Relaxed structures: amorphous Si0.8Ti0.2O1.45N0.36 on GaN

The learned potential PET-MAD made the insulator by melting and quenching. DFT then relaxed each cell, the stacks only partly.

A cell of the glass alone (N14O59Si32Ti8), relaxed in r2SCAN:
113
Lattice="11.5925 -0.2387 -0.1552 -0.2387 12.1775 0.3017 -0.1552 0.3017 12.0598" pbc="T T T"
O 2.587 10.488 0.396
Si 1.667 11.829 0.446
N 8.916 5.871 0.55
O 4.491 2.694 0.632
Si 10.458 5.055 0.766
O 6.075 7.207 0.811
Si 6.08 2.858 1.042
O 8.46 0.456 1.134
N 4.016 8.255 1.124
O 10.027 10.788 1.261
N 10.48 3.518 1.394
N 6.538 4.411 1.401
O 1.353 8.355 1.495
Si 2.709 9.265 1.498
Ti 7.389 5.866 1.671
O -0.081 6.223 1.764
O 1.072 11.88 1.955
Si 11.214 2.344 2.154
Si 5.504 8.202 2.198
Si 9.317 11.838 2.329
O 10.655 0.874 2.371
O 6.136 1.99 2.431
Si 0.98 7.14 2.517
O 5.496 9.805 2.54
O 7.219 8.056 2.736
O 1.06 2.669 3.007
O 4.323 12.094 3.046
O 2.286 6.337 3.115
N 2.804 9.945 3.095
Si 4.956 1.375 3.319
O 3.619 2.304 3.445
O 8.421 5.942 3.405
O 4.91 7.336 3.504
Si 4.381 10.53 3.452
Si 8.418 7.5 3.608
N 8.707 11.069 3.617
Ti 1.319 11.17 3.583
O 0.391 7.835 3.849
O 11.332 10.305 4.028
Si 2.145 2.045 4.057
O 1.962 0.444 4.281
Ti 3.485 6.718 4.429
N 9.566 8.376 4.404
Si 9.723 10.15 4.458
O 5.458 1.129 4.81
Si 11.099 7.765 5.005
O 4.796 10.228 5.004
O 1.883 2.782 5.463
O 4.04 5.408 5.612
O 2.631 7.82 5.632
O 10.821 6.329 5.657
O 7.363 11.904 5.794
Si 6.282 0.492 5.998
N 9.581 10.334 6.19
N 0.265 9.012 6.417
O 10.009 0.74 6.476
O 11.4 3.676 6.522
O 2.735 10.277 6.608
Si 4.376 10.296 6.564
Si 1.951 8.836 6.708
Si 8.673 11.682 6.67
O 6.864 1.724 6.861
O 4.465 2.834 6.948
Si 1.238 3.173 6.889
Ti 10.543 5.198 7.006
O 5.068 11.646 7.138
Ti 4.114 4.586 7.207
Si 10.815 9.789 7.226
O 8.798 5.176 7.47
O 4.836 8.989 7.479
Si 11.154 0.551 7.609
O 2.308 4.139 7.646
O 0.803 1.79 7.697
Si 5.903 2.692 7.721
N 6.246 4.306 7.982
O -0.194 11.416 8.105
O 2.323 8.305 8.24
O 8.095 11.5 8.207
O 10.302 8.864 8.454
Si 7.798 4.54 8.597
O -0.213 5.984 8.66
O 3.971 6.001 8.737
Ti 4.013 7.916 8.724
O 10.151 0.895 9.03
O 8.6 3.099 8.975
O 5.722 1.878 9.085
O 11.22 3.338 9.556
Si 9.881 2.468 9.713
Si 8.496 11.838 9.718
O 7.868 5.376 9.992
Si 9.795 8.923 9.985
Si -0.035 5.169 10.055
O 8.789 7.695 10.223
O 3.514 3.279 10.322
Ti 3.26 5.071 10.295
N 7.655 0.475 10.435
N 9.248 10.517 10.403
Si 6.162 1.375 10.515
O 1.515 5.288 10.513
O 4.504 8.253 10.451
Si 8.923 6.215 10.91
O 4.713 0.894 11.089
N 10.505 5.503 11.065
O 10.936 8.857 11.161
O 9.61 2.087 11.255
Si 3.721 2.132 11.486
O 0.293 11.935 11.456
O 3.969 6.06 11.634
Si 8.195 1.484 11.799
N 6.783 2.422 11.762
Ti 10.582 10.546 11.785
O 2.351 1.409 11.884
Si 4.482 7.582 11.965

A cell of the glass alone (N14O59Si32Ti8), relaxed in r2SCAN:
113
Lattice="11.3781 0.1129 -0.0802 0.1129 11.8053 0.477 -0.0802 0.477 11.7046" pbc="T T T"
Si 5.574 2.917 0.209
O 8.724 0.672 0.402
O 6.469 6.146 0.6
O 3.208 0.608 0.678
Si 4.767 11.835 0.711
Si 5.001 6.766 0.833
Si 2.703 2.121 0.934
N 5.129 8.465 0.876
N 4.07 3.216 1.013
O 2.257 5.04 1.126
O 6.814 3.151 1.188
N 10.743 1.808 1.624
Si 10.128 4.827 1.68
Si 10.843 7.639 1.71
Si 9.335 0.857 1.913
Si 3.572 4.584 1.991
O 5.333 10.952 1.96
O 4.451 5.955 2.127
N 9.691 6.479 2.11
O 0.992 7.157 2.193
O 1.931 2.245 2.359
O 8.861 4.125 2.372
Si 7.644 3.141 2.535
O 0.034 4.119 2.598
O 10.828 9.006 2.622
Ti 4.834 9.307 2.59
O 3.051 9.037 2.65
Si 0.389 2.532 2.812
N 8.176 1.553 2.945
O 9.837 11.277 3.112
Ti 1.495 8.519 3.331
O 3.445 4.167 3.53
Si 8.669 6.899 3.453
O 5.636 0.747 3.623
O 7.285 6.034 3.625
O 8.32 8.505 3.647
N 6.671 3.261 3.936
Si 10.566 10.089 3.87
O 5.533 8.316 3.999
Si 6.949 1.562 4.157
O 0.8 10.134 4.268
O 0.3 2.141 4.389
Si 4.368 0.414 4.562
O 3.708 10.824 4.581
O 9.634 6.572 4.712
O 3.537 1.778 4.76
Si 3.467 3.391 4.941
Ti 6.642 4.892 4.882
O 1.513 7.818 5.014
Si 8.362 9.141 5.234
O 10.782 4.361 5.442
N 10.039 9.51 5.362
O 2.04 3.725 5.619
Si 5.808 7.847 5.553
O 7.462 10.472 5.608
O 7.124 1.106 5.704
Si 0.538 3.128 5.679
O 4.754 3.97 5.796
Si 9.64 5.409 5.813
O 8.149 4.758 5.852
O 5.581 6.262 5.95
O 7.386 8.04 5.984
Ti 0.795 9.077 6.091
Si 3.887 10.137 6.141
O 4.728 8.763 6.362
N 4.959 11.464 6.523
O 2.363 9.932 6.669
Si 6.666 11.446 6.678
O 0.349 2.432 7.13
O 9.984 6.101 7.206
Ti 4.969 4.902 7.505
O 0.249 8.07 7.511
O 8.857 2.515 7.622
O 1.168 5.638 7.854
Si 11.235 6.708 7.995
Ti 10.455 1.785 8.082
O 3.443 4.034 8.057
O 6.583 4.102 8.105
O 10.769 11.848 8.053
O 6.94 11.206 8.242
N 3.859 6.427 8.37
Si 2.574 5.321 8.608
Si 7.972 3.417 8.681
O 8.809 9.521 8.804
O 9.108 4.494 9.198
Ti 10.231 10.567 9.205
Si 7.708 10.545 9.494
N 10.685 6.79 9.629
O 6.121 6.857 9.623
Si 4.54 7.299 9.645
O 4.475 8.934 9.81
O 7.695 2.361 9.918
O 0.177 9.391 9.917
N 10.381 1.963 10.063
O 2.144 5.127 10.163
N 8.874 11.581 10.202
Si 9.636 5.567 10.312
Si 8.814 1.29 10.489
Si 0.008 7.953 10.639
O 6.734 9.911 10.596
O 5.922 4.495 10.76
O 8.26 6.191 10.828
Si 6.686 5.963 10.862
Si 5.174 9.763 11.045
O 1.452 7.47 11.14
N 3.977 6.755 11.197
O 4.56 11.264 11.177
Si 2.393 6.185 11.366
O 5.43 1.82 11.481
O 1.467 2.877 11.522
Ti 11.052 2.979 11.537
N 10.33 4.833 11.723
O 10.507 8.43 11.866

A cell of the glass alone (N14O59Si32Ti8), relaxed in r2SCAN:
113
Lattice="11.6185 0.3635 -0.3382 0.3635 11.8277 -0.5241 -0.3382 -0.5241 11.7751" pbc="T T T"
O 3.142 9.932 -0.511
N 4.898 7.769 -0.436
O 9.721 9.279 -0.402
O 9.987 6.691 -0.269
N 4.148 5.251 0.028
O 8.75 4.464 0.297
Si 8.266 9.106 0.279
Si 4.36 6.72 0.842
O 2.208 0.682 0.883
O 10.457 1.018 1.1
O 7.949 10.403 1.205
N 6.324 3.334 1.371
O 8.206 7.928 1.381
Ti 9.216 6.411 1.484
O 2.991 7.332 1.452
Si 7.916 3.912 1.688
O 5.5 6.729 1.978
Ti 2.133 1.861 2.243
Si 10.53 2.107 2.287
O 9.139 2.965 2.284
O 0.366 2.479 2.482
O 3.729 2.838 2.463
N 7.852 5.4 2.539
O 3.35 9.701 2.543
N 10.544 6.816 2.678
Si 5.313 3.212 2.787
Si 2.692 8.203 2.763
Si 8.259 10.355 2.801
O 1.105 8.379 3.003
Si 6.346 5.968 3.14
O 2.098 0.549 3.422
Ti 11.118 8.282 3.371
N 9.639 9.606 3.444
Si 3.239 11.066 3.426
O 5.457 4.651 3.596
O 8.015 0.189 3.673
O 10.474 1.269 3.715
O 6.908 10.09 3.712
O 5.882 2.023 3.792
O 4.709 11.639 3.804
O 3.32 7.357 4.026
O 6.419 7.171 4.318
Ti 6.029 0.377 4.5
Si 9.265 0.807 4.643
O 2.33 10.633 4.684
Ti 6.26 8.768 5.149
Si 9.653 9.813 5.148
O 4.542 9.421 5.339
N 9.688 11.475 5.455
O 8.607 1.924 5.648
Si 3.037 6.978 5.584
O 11.018 8.919 5.583
O 2.423 5.475 5.654
O 8.361 8.995 5.773
Si 3.03 9.776 5.855
N 2.097 8.331 6.132
O 6.657 0.289 6.196
O 4.306 7.004 6.587
Si 8.166 0.738 6.734
O 3.609 3.271 6.875
Si 2.48 4.457 6.939
O 0.969 3.873 7.128
Si 0.676 8.446 7.052
O 2.945 10.765 7.109
O 7.912 6.514 7.198
N 6.214 8.599 7.16
O 10.179 5.321 7.337
Ti 7.955 8.378 7.522
Si 11.467 4.533 7.921
Si 4.964 7.671 7.934
O 5.851 2.159 7.962
O 0.431 7.179 7.995
O 0.718 9.771 7.983
Si 1.719 11.064 8.11
Si 4.314 2.662 8.224
O 2.864 5.311 8.222
Si 8.94 5.851 8.212
O 8.401 10 8.336
O 0.372 0.507 8.366
N 8.253 0.977 8.396
O 10.861 3.159 8.5
O 3.471 1.345 8.668
O 4.051 8.661 8.932
N 5.485 6.465 8.996
Si 8.375 11.444 8.996
Si 6.849 1.698 9.14
O 9.211 7.242 9.114
O 8.51 4.707 9.281
Si 0.052 1.61 9.538
O 0.41 5.072 9.482
Si 0.843 6.644 9.521
N 4.447 3.646 9.594
N 2.447 11.446 9.603
Ti 3.821 5.441 9.811
O 6.58 0.314 10.005
Si 2.753 1.214 10.121
O 1.451 2.212 10.113
N 2.366 6.899 10.078
O 11.484 7.761 10.239
O 9.4 11.393 10.222
O 6.974 2.902 10.259
O 10.829 1.394 10.45
Si 3.386 8.163 10.393
Si 6.028 6.909 10.529
Si 7.725 4.321 10.627
Si 9.97 7.45 10.6
O 6.971 8.217 10.783
O 6.727 5.522 11.094
O 0.36 10.476 11.101
Si 1.965 10.776 11.076
Si 10.416 0.108 11.345
O 3.73 1.63 11.329
Ti 4.722 3.183 11.448

A cell of the glass alone (N14O59Si32Ti8), relaxed in r2SCAN:
113
Lattice="12.1314 0.203 -0.1709 0.203 11.5347 -0.3008 -0.1709 -0.3008 11.5663" pbc="T T T"
N 1.743 10.23 -0.202
O 6.222 4.736 0.047
Si 11.03 7.607 0.021
O 11.233 9.223 0.03
O 6.966 0.299 0.122
Si 4.799 8.604 0.118
Si 10.395 10.6 0.309
N 8.813 5.209 0.691
O 11.478 11.666 0.81
N 11.491 4.268 0.892
O 5.805 9.606 1.013
O 7.383 2.745 1.058
Si 7.365 4.408 1.136
O 3.924 7.936 1.281
Ti 0.999 10.497 1.309
Si 2.156 4.905 1.401
O 9.243 10.352 1.444
Ti 5.949 11.303 1.351
O 3.704 5.221 1.623
Si 10.283 5.321 1.642
N 10.993 6.951 1.635
Ti 0.278 2.586 1.949
O 1.492 0.965 2.014
O 4.176 0.509 2.096
O 1.567 6.242 2.225
O 1.739 3.577 2.26
N 0.743 8.857 2.535
O 6.765 4.821 2.551
Ti 3.673 6.794 2.683
Si 0.267 7.241 2.69
O 7.135 11.44 2.671
Si 8.71 11.069 2.788
Si 2.789 0.572 2.938
O 2.554 10.556 2.945
O 9.921 4.967 3.177
O 11.477 2.423 3.264
O 9.298 0.912 3.356
Si 1.902 9.225 3.744
O 2.993 8.046 3.84
Si 6.253 5.203 4.02
O 8.889 10.018 3.995
O 11.758 11.461 3.998
Si 10.685 1.279 4.094
N 4.815 6.137 4.115
O 3.049 1.429 4.259
O 0.145 7.032 4.287
O 7.522 6.035 4.665
O 6.083 3.803 4.844
Ti 9.213 5.433 4.795
N 1.405 9.636 5.321
Si 12.045 10.618 5.372
O 0.515 4.779 5.458
Si 12.023 6.473 5.508
Si 9.161 9.512 5.482
O 10.387 1.7 5.613
O 9.118 3.907 5.716
O 10.396 6.501 5.664
Si 4.524 6.605 5.782
O 10.717 9.745 5.779
Si 2.978 1.758 5.852
O 5.498 7.862 5.996
O 1.543 2.453 6.091
O 4.229 2.673 6.306
Si 5.421 3.777 6.331
O 3.069 6.925 6.441
N 8.078 8.899 6.431
Si 10.128 2.964 6.566
O 4.951 5.285 6.638
O 2.977 0.355 6.673
Si 0.896 3.795 6.726
Si 6.494 8.744 6.9
Ti 2.053 10.586 6.929
O 0.363 11.26 6.882
O 0.598 6.878 7.012
O 5.715 10.206 6.963
O 7.082 0.876 7.264
N 11.493 3.716 7.252
O 6.523 3.504 7.485
Si 2.052 6.321 7.587
N 2.007 4.595 7.712
Si 6.062 -0.08 8.095
N 9.49 2.615 8.121
Ti 7.634 2.317 8.231
O 6.425 8.099 8.388
O 2.349 9.892 8.591
O 4.908 0.816 8.786
Si 10.776 3.589 8.836
O 7.268 10.86 8.926
O 2.431 6.496 9.15
Ti 2.748 4.583 9.515
O 3.105 2.71 9.574
O 4.555 4.915 9.606
N 7.372 5.938 9.813
Si 6.843 7.622 9.847
N 10.146 4.693 9.941
Si 3.939 1.409 9.972
O 7.36 2.072 10.017
O 0.005 3.203 9.96
Si 2.709 10.203 10.165
Si 7.832 10.45 10.334
O 2.969 0.238 10.486
Si 5.775 5.515 10.458
Si 8.845 5.556 10.604
O 7.542 8.902 10.602
O 4.021 9.325 10.593
O 9.393 10.768 10.554
Si 11.806 4.654 10.872
O 11.949 6.344 10.856
O 9.438 7.061 10.885
N 5.521 7.163 10.851
O 4.981 1.734 11.226
Si 6.582 1.685 11.349
O 1.555 4.472 11.389

A cell of the glass alone (N14O59Si32Ti8), relaxed in r2SCAN:
113
Lattice="11.6914 -0.1981 0.0184 -0.1981 11.9172 0.1502 0.0184 0.1502 11.3318" pbc="T T T"
Si 0.746 5.206 0.387
O 1.786 6.432 0.476
O 2.891 8.768 0.458
O 11.461 9.431 0.482
O 9.179 10.77 0.52
Si 4.878 0.204 0.582
O 10.92 5.47 0.577
Si 9.878 9.332 0.719
Si 9.469 0.382 0.863
O 4.287 1.379 1.504
Ti 4.442 3.179 1.538
O 8.75 3.717 1.533
N 8.304 6.637 1.547
Si 2.434 7.488 1.47
Ti 1.216 9.881 1.533
O 6.149 3.479 1.588
O 1.039 4.185 1.578
O 4.915 10.775 1.606
O 10.783 0.708 1.745
O 8.172 0.834 1.695
Ti 9.596 5.183 1.865
O 9.476 8.888 2.249
O 3.684 6.888 2.278
Ti 7.628 2.403 2.403
O 1.422 8.26 2.441
O 6.845 9.049 2.416
O 1.445 1.84 2.454
Si 8.129 8.013 2.561
N 0.905 11.128 2.647
Si 0.356 0.683 2.761
Si 1.707 3.378 2.802
O 3.284 3.716 2.878
Si 5.631 10.045 2.897
O 4.457 9.091 3.513
O 6.287 1.827 3.567
N 10.134 4.858 3.703
Si 4.144 7.516 3.712
O 8.894 2.392 3.763
O 6.132 11.131 4.005
O 5.486 6.705 4.126
O 8.079 7.434 4.079
O 0.955 3.789 4.167
O 11.643 0.679 4.372
Si 6.183 0.654 4.639
Si 9.186 3.703 4.621
Si 11.468 4.538 4.759
O 2.956 7.302 4.782
Si 6.759 7.223 4.984
O 7.719 4.047 5.253
O 0.581 6.018 5.311
O 4.752 0.695 5.371
O 2.276 0.342 5.488
O 6.343 8.662 5.604
Si 0.649 0.184 5.654
O 7.257 0.973 5.849
Si 1.998 6.577 5.849
N 10.434 3.634 5.86
O 11.313 10.464 5.947
O 7.023 6.273 6.24
Si 3.512 1.005 6.319
O 2.896 5.309 6.402
O 3.355 2.65 6.577
Si 7.065 4.703 6.583
O 5.457 4.275 6.766
Ti 9.706 9.891 6.79
O 1.484 7.685 6.927
O 8.106 10.83 6.922
Si 3.853 4.145 6.975
O 8.748 8.43 6.985
Si 7.876 0.44 7.24
Ti 6.905 9.062 7.241
N 0.521 0.725 7.288
O 3.184 9.617 7.253
O 5.65 10.385 7.514
Ti 9.788 3.197 7.556
N 3.794 0.296 7.906
N 9.176 1.352 7.913
N 8.133 4.354 7.88
Si 1.895 8.893 7.91
Si 4.186 10.571 8.12
O 6.156 7.808 8.354
O 0.927 10.093 8.397
O 6.897 0.432 8.527
O 10.153 10.342 8.456
Si -0.115 11.319 8.515
Si 0.726 1.774 8.674
O 3.584 4.43 8.664
N 11.106 2.734 8.839
Si 3.785 1.301 9.31
N 2.261 2.248 9.31
O 2.213 8.175 9.324
Si 10.158 1.306 9.367
N 5.161 2.42 9.358
Si 7.699 4.727 9.497
N 6.051 5.302 9.6
O 4.154 9.931 9.642
N 11.587 0.339 9.665
Si 5.846 7.025 9.732
Si 4.906 4.064 9.8
Ti 6.882 1.679 9.855
Si 2.496 3.813 9.979
O 8.621 5.858 10.232
O 7.653 3.302 10.254
O 1.165 4.641 10.285
O 4.372 7.313 10.311
Si 3.438 8.621 10.258
O 3.84 0.332 10.638
O 9.298 1.329 10.738
O 6.84 7.651 10.824
O 9.315 8.407 10.972
N 3.778 3.991 11.089
Si 8.321 7.144 11.215
O 6.327 0.734 11.259

A cell of the glass alone (N14O59Si32Ti8), relaxed in r2SCAN:
113
Lattice="12.2949 0.2106 -0.2673 0.2106 11.849 0.0246 -0.2673 0.0246 12.3258" pbc="T T T"
Si 9.744 1.274 -0.208
Si 2.377 2.156 0.12
N 5.185 8.101 0.382
O 2.402 8.365 0.355
O 9.325 9.134 0.507
N 8.624 4.588 0.592
O 9.313 11.872 0.57
O 2.067 3.636 0.707
O 10.295 2.419 0.803
Si 10.261 4.042 0.798
N 3.786 6.063 0.842
Ti 2.447 10.136 0.786
O 6.568 5.952 1.208
O 3.21 1.371 1.276
Ti 6.054 10.237 1.275
Si 9.268 10.482 1.429
Si 5.193 6.806 1.58
N 4.062 10.608 1.625
O 0.907 10.662 1.622
Ti 2.87 4.736 1.838
Si 7.606 4.899 1.912
O 5.737 0.453 2.043
Si 4.044 0.326 2.181
O 10.763 4.559 2.256
O 10.659 10.426 2.286
N 7.797 10.558 2.334
O 6.748 3.67 2.53
Si 12.204 10.79 2.618
O 4.172 3.908 2.789
O 8.463 5.516 3.135
O 1.747 5.187 3.213
N 4.954 7.143 3.184
Si 7.237 11.92 3.163
O 11.971 0.357 3.399
O 8.03 1.288 3.516
Si 5.553 3.669 3.616
Si 9.863 4.805 3.58
O 3.745 0.594 3.763
O 0.548 9.473 3.907
O 9.559 3.364 4.225
Si 4.622 6.142 4.394
O 5.529 2.339 4.467
O 10.592 5.858 4.532
O 6.365 11.644 4.525
Si 8.878 1.986 4.746
O 5.659 4.927 4.657
Si 4.97 0.864 4.812
Si 1.851 5.187 4.816
Si 11.555 0.56 4.954
O 9.994 0.891 5.122
O 11.305 8.393 5.258
N 3.274 6.018 5.378
O 0.768 6.27 5.415
O 1.604 3.745 5.498
Si 11.473 6.803 5.458
Si 0.202 9.309 5.488
O 0.088 1.597 5.785
O 12.035 10.992 5.753
O 8.016 2.345 6.064
O 4.551 0.85 6.341
N 1.494 8.756 6.463
Si 1.008 2.651 6.569
Ti 2.348 7.082 6.816
O 3.005 10.936 6.936
O 11.216 6.422 6.983
O 2.238 1.772 7.157
Si 3.298 0.569 7.311
O 7.145 4.433 7.433
Si 8.279 3.157 7.48
Si 2.495 9.555 7.602
O 0.213 3.418 7.729
N 9.783 3.585 7.865
N 3.529 8.189 7.892
O 1.435 6.135 8.059
Si 12.172 6.515 8.291
Si 11.247 3.781 8.54
O 7.499 2.237 8.651
Ti 5.89 4.628 8.665
O 3.8 0.564 8.848
O 4.581 3.396 8.753
O 5.179 6.279 8.905
O 12.057 8.031 8.859
O 1.862 9.927 9.022
Si 4.296 7.611 9.298
N 11.584 5.341 9.363
O 0.384 0.198 9.815
O 11.61 2.771 9.77
Ti 4.246 1.984 9.86
O 5.312 8.681 9.978
O 9.883 9.182 10.066
Si 7.221 2.477 10.211
Si 11.455 8.653 10.218
O 6.867 4.162 10.306
Si 1.228 10.637 10.293
Si 11.985 1.461 10.566
O 3.296 7.219 10.553
O 5.847 1.756 10.662
N 9.111 6.034 10.699
Si 10.827 5.808 10.829
O 0.087 9.677 10.931
O 3.025 2.338 11.125
O 10.674 0.762 11.192
O 8.394 2.071 11.19
N 11.133 7.416 11.347
O 7.248 7.598 11.39
Ti 9.236 8.107 11.357
Si 6.004 8.693 11.45
Ti 7.606 5.628 11.45
O 2.325 10.9 11.453
O 10.98 4.667 11.99
N 6.398 10.22 11.988
O 0.7 1.517 12.081
Si 3.336 7.46 12.16
